Relaxed structures from a DFT study of the aqueous equilibrium [Fe(C3H4N2)(H2O)5]³⁺ + C3H4N2 ⇌ [Fe(C3H4N2)2(H2O)4]³⁺ + H2O; ligand, in any protonation state: pyrazole

They can include metastable forms and fragments. Learned potentials proposed many of the starting structures.

A dissolved species (6 C, 1 Fe, 16 H, 4 N and 4 O atoms, charge +3, sextet), relaxed in B3LYP-D4 in a continuum of water:
31
pbc="F F F"
Fe 0.824 -0.076 -0.458
C -1.745 -3.275 0.342
C -2.617 -2.266 0.761
C -1.916 -1.075 0.562
N -0.694 -1.341 0.053
N -0.616 -2.682 -0.07
H -1.852 -4.358 0.309
H -3.622 -2.386 1.155
H -2.22 -0.049 0.753
C -0.876 3.095 1.65
C -1.471 3.387 0.419
C -0.984 2.417 -0.459
N -0.144 1.587 0.196
N -0.095 2.021 1.472
H -0.954 3.575 2.624
H -2.163 4.195 0.198
H -1.187 2.262 -1.516
O 1.924 -1.769 -1.041
O 2.477 1.058 -1.039
O 0.151 0.108 -2.385
O 1.694 -0.259 1.424
H 0.235 -3.106 -0.443
H 0.485 1.529 2.153
H 2.148 -1.854 -1.984
H 2.729 -1.986 -0.538
H 2.659 1.905 -0.597
H 3.332 0.608 -1.154
H 0.763 0.415 -3.077
H -0.424 -0.569 -2.781
H 1.515 -1.049 1.962
H 2.644 -0.065 1.509

A dissolved species (6 C, 1 Fe, 18 H, 4 N and 5 O atoms, charge +3, sextet), relaxed in B3LYP-D4 in a continuum of water:
34
pbc="F F F"
Fe 0.368 0.087 -0.867
C 1.413 1.474 2.925
C 0.746 2.628 2.504
C 0.347 2.358 1.193
N 0.745 1.118 0.841
N 1.389 0.604 1.906
H 1.897 1.221 3.867
H 0.577 3.537 3.075
H -0.204 2.975 0.487
C -2.854 -2.455 0.328
C -2.878 -1.657 1.468
C -1.846 -0.724 1.281
N -1.238 -0.945 0.107
N -1.863 -1.995 -0.458
H -3.462 -3.304 0.022
H -3.55 -1.739 2.318
H -1.52 0.088 1.927
O 0.149 -1.16 -2.494
O 1.317 -1.634 0.147
O 0.897 1.829 -2.051
O -1.435 1.102 -1.517
O 2.584 0.088 -1.375
H 1.763 -0.345 1.856
H -1.563 -2.336 -1.371
H 0.858 -1.788 -2.713
H -0.166 -0.776 -3.331
H 2.079 -2.067 -0.272
H 0.741 -2.347 0.469
H 1.866 1.917 -2.037
H 0.528 2.694 -1.801
H -1.449 1.476 -2.415
H -2.289 0.656 -1.39
H 3.195 0.016 -0.622
H 2.858 -0.599 -2.006

A dissolved species (6 C, 1 Fe, 16 H, 4 N and 4 O atoms, charge +3, sextet), relaxed in B3LYP-D4 in a continuum of water:
31
pbc="F F F"
Fe 0.748 -0.082 0.565
C -2.857 1.734 1.652
C -3.17 1.561 0.301
C -2.049 0.942 -0.255
N -1.111 0.749 0.697
N -1.627 1.237 1.844
H -3.419 2.17 2.476
H -4.088 1.848 -0.204
H -1.864 0.628 -1.28
C -0.043 -1.766 -3.165
C 0.488 -0.563 -3.643
C 0.85 0.153 -2.502
N 0.559 -0.569 -1.397
N 0.02 -1.727 -1.828
H -0.452 -2.632 -3.682
H 0.593 -0.257 -4.681
H 1.298 1.139 -2.404
O 0.965 0.293 2.624
O 2.673 -0.887 0.628
O 1.63 1.731 0.189
O 0.016 -1.965 1.067
H -1.075 1.198 2.702
H -0.279 -2.431 -1.151
H 1.647 0.932 2.893
H 1.039 -0.47 3.224
H 3.041 -1.125 1.497
H 2.904 -1.609 0.017
H 1.191 2.561 0.446
H 2.583 1.843 0.35
H -0.836 -2.037 1.532
H 0.625 -2.597 1.489

A dissolved species (6 C, 1 Fe, 16 H, 4 N and 4 O atoms, charge +3, sextet), relaxed in B3LYP-D4 in a continuum of water:
31
pbc="F F F"
Fe 0.753 0.084 0.611
C -1.601 2.804 -1.526
C -0.676 2.565 -2.546
C 0.222 1.639 -2.013
N -0.136 1.329 -0.748
N -1.243 2.051 -0.477
H -2.477 3.448 -1.479
H -0.662 3.008 -3.538
H 1.099 1.175 -2.458
C -1.862 -2.736 -1.06
C -1.435 -3.516 0.018
C -0.518 -2.718 0.703
N -0.393 -1.524 0.083
N -1.221 -1.561 -0.981
H -2.567 -2.935 -1.865
H -1.751 -4.526 0.265
H 0.059 -2.926 1.6
O 1.695 -1.008 2.107
O 1.951 1.697 1.206
O 2.259 -0.45 -0.673
O -0.648 0.686 2.023
H -1.687 1.975 0.439
H -1.293 -0.768 -1.617
H 1.536 -0.761 3.035
H 2.648 -1.182 2.016
H 2.373 1.66 2.082
H 1.619 2.605 1.091
H 3.132 -0.03 -0.571
H 2.41 -1.387 -0.892
H -0.347 1.275 2.737
H -1.241 0.028 2.428

A dissolved species (6 C, 1 Fe, 18 H, 4 N and 5 O atoms, charge +3, sextet), relaxed in B3LYP-D4 in a continuum of water:
34
pbc="F F F"
Fe 0.015 0.074 -0.049
C 1.975 1.809 3.215
C 2.525 2.642 2.238
C 1.971 2.202 1.033
N 1.137 1.168 1.262
N 1.157 0.948 2.591
H 2.108 1.772 4.295
H 3.23 3.455 2.387
H 2.122 2.567 0.02
C -1.666 -2.083 -3.212
C -2.647 -2.407 -2.271
C -2.24 -1.776 -1.093
N -1.088 -1.109 -1.303
N -0.761 -1.31 -2.594
H -1.552 -2.349 -4.261
H -3.531 -3.019 -2.427
H -2.707 -1.763 -0.11
O 1.475 -1.633 0.247
O 1.525 0.105 -1.598
O -0.314 1.842 -1.267
O -1.804 1.165 0.689
O -0.692 -1.037 1.667
H 0.586 0.199 2.985
H 0.097 -0.901 -2.967
H 1.131 -2.516 0.03
H 1.863 -1.711 1.135
H 1.916 0.961 -1.844
H 2.257 -0.483 -1.339
H -1.161 2.235 -0.995
H -0.352 1.736 -2.233
H -2.658 0.723 0.541
H -1.801 1.428 1.625
H -0.486 -1.986 1.703
H -1.631 -0.952 1.904

A dissolved species (6 C, 1 Fe, 16 H, 4 N and 4 O atoms, charge +3, sextet), relaxed in B3LYP-D4 in a continuum of water:
31
pbc="F F F"
Fe -0.775 -0.175 -0.513
C 2.941 0.882 -2.112
C 3.379 0.71 -0.796
C 2.243 0.328 -0.081
N 1.178 0.27 -0.91
N 1.629 0.611 -2.134
H 3.468 1.174 -3.019
H 4.388 0.846 -0.415
H 2.131 0.093 0.974
C -0.246 0.284 3.597
C 0.022 -1.088 3.556
C -0.138 -1.449 2.218
N -0.481 -0.366 1.489
N -0.541 0.672 2.349
H -0.247 0.997 4.419
H 0.295 -1.729 4.39
H -0.024 -2.416 1.734
O -0.502 -2.172 -0.884
O -1.234 1.832 -0.216
O -2.811 -0.594 -0.303
O -1.162 0.118 -2.558
H 0.982 0.63 -2.923
H -0.785 1.602 2.007
H 0.236 -2.479 -1.439
H -1.273 -2.731 -1.086
H -2.156 2.114 -0.349
H -0.666 2.518 -0.607
H -3.409 -0.325 -1.022
H -3.259 -0.374 0.532
H -1.451 -0.65 -3.082
H -1.729 0.866 -2.816

A dissolved species (6 C, 1 Fe, 18 H, 4 N and 5 O atoms, charge +3, sextet), relaxed in B3LYP-D4 in a continuum of water:
34
pbc="F F F"
Fe -0.017 -0.033 0.071
C 2.377 2.866 1.906
C 2.363 1.974 2.981
C 1.568 0.906 2.555
N 1.129 1.133 1.301
N 1.633 2.325 0.93
H 2.857 3.834 1.773
H 2.861 2.091 3.94
H 1.288 -0.007 3.075
C -1.635 -2.07 -3.205
C -2.702 -2.303 -2.333
C -2.325 -1.698 -1.131
N -1.108 -1.133 -1.263
N -0.712 -1.371 -2.529
H -1.472 -2.355 -4.243
H -3.622 -2.84 -2.547
H -2.855 -1.635 -0.183
O 1.306 -1.785 0.515
O 1.593 -0.152 -1.42
O -0.136 1.741 -1.224
O -1.783 1.221 0.646
O -0.92 -1.038 1.721
H 1.408 2.702 0.008
H 0.203 -1.039 -2.839
H 0.931 -2.652 0.283
H 1.613 -1.868 1.434
H 2.068 0.665 -1.649
H 2.258 -0.78 -1.088
H -0.99 2.174 -1.054
H -0.063 1.63 -2.187
H -1.793 1.519 1.572
H -2.662 0.842 0.478
H -0.804 -2.001 1.79
H -1.855 -0.86 1.917

A dissolved species with 12 outer waters (6 C, 1 Fe, 40 H, 4 N and 16 O atoms, charge +3, sextet), relaxed in B3LYP-D4 in a continuum of water:
67
pbc="F F F"
Fe 0.297 0.287 -0.693
C -3.171 2.482 0.328
C -3.258 2.676 -1.051
C -2.19 1.942 -1.583
N -1.504 1.345 -0.593
N -2.111 1.692 0.557
H -3.786 2.843 1.15
H -3.991 3.27 -1.591
H -1.88 1.818 -2.618
C -0.942 -1.26 -4.406
C -0.122 -0.268 -4.944
C 0.43 0.386 -3.835
N -0.024 -0.173 -2.701
N -0.854 -1.164 -3.07
H -1.57 -2.015 -4.874
H 0.048 -0.052 -5.996
H 1.119 1.226 -3.789
O 0.626 0.649 1.261
O 2.111 -0.763 -0.771
O 1.221 2.011 -1.249
O -0.646 -1.452 -0.258
H -1.814 1.298 1.463
H -1.289 -1.739 -2.347
H 1.019 1.491 1.642
H 0.571 -0.039 1.964
H 2.359 -1.146 0.116
H 2.073 -1.551 -1.389
H 0.919 2.855 -0.788
H 2.213 1.977 -1.238
H -1.451 -1.475 0.35
H -0.099 -2.269 -0.072
O -2.734 -1.582 1.311
H -2.626 -0.866 1.977
H -3.486 -1.318 0.726
O 3.824 1.406 -1.063
H 4.445 1.451 -1.805
H 3.476 0.487 -1.045
O -1.918 0.374 3.082
H -2.366 0.624 3.904
H -1.111 -0.114 3.344
O 0.716 -3.657 0.363
H 1.503 -3.259 0.796
H 0.102 -3.848 1.106
O 4.223 2.672 1.358
H 4.796 2.139 1.931
H 4.166 2.174 0.51
O 1.806 -2.973 -2.216
H 2.608 -3.474 -2.43
H 1.372 -3.479 -1.502
O 1.672 2.872 2.165
H 1.608 3.054 3.115
H 2.644 2.823 1.947
O -1.064 -3.454 2.485
H -1.437 -4.08 3.124
H -1.827 -2.976 2.091
O 2.61 -1.998 1.547
H 3.481 -2.103 1.959
H 1.99 -1.719 2.257
O 0.451 4.144 0.072
H -0.514 4.17 0.167
H 0.794 3.833 0.943
O -4.635 -0.832 -0.505
H -5.553 -0.762 -0.197
H -4.425 0.053 -0.846
O 0.451 -1.28 3.188
H -0.074 -2.11 3.05
H 0.727 -1.273 4.117
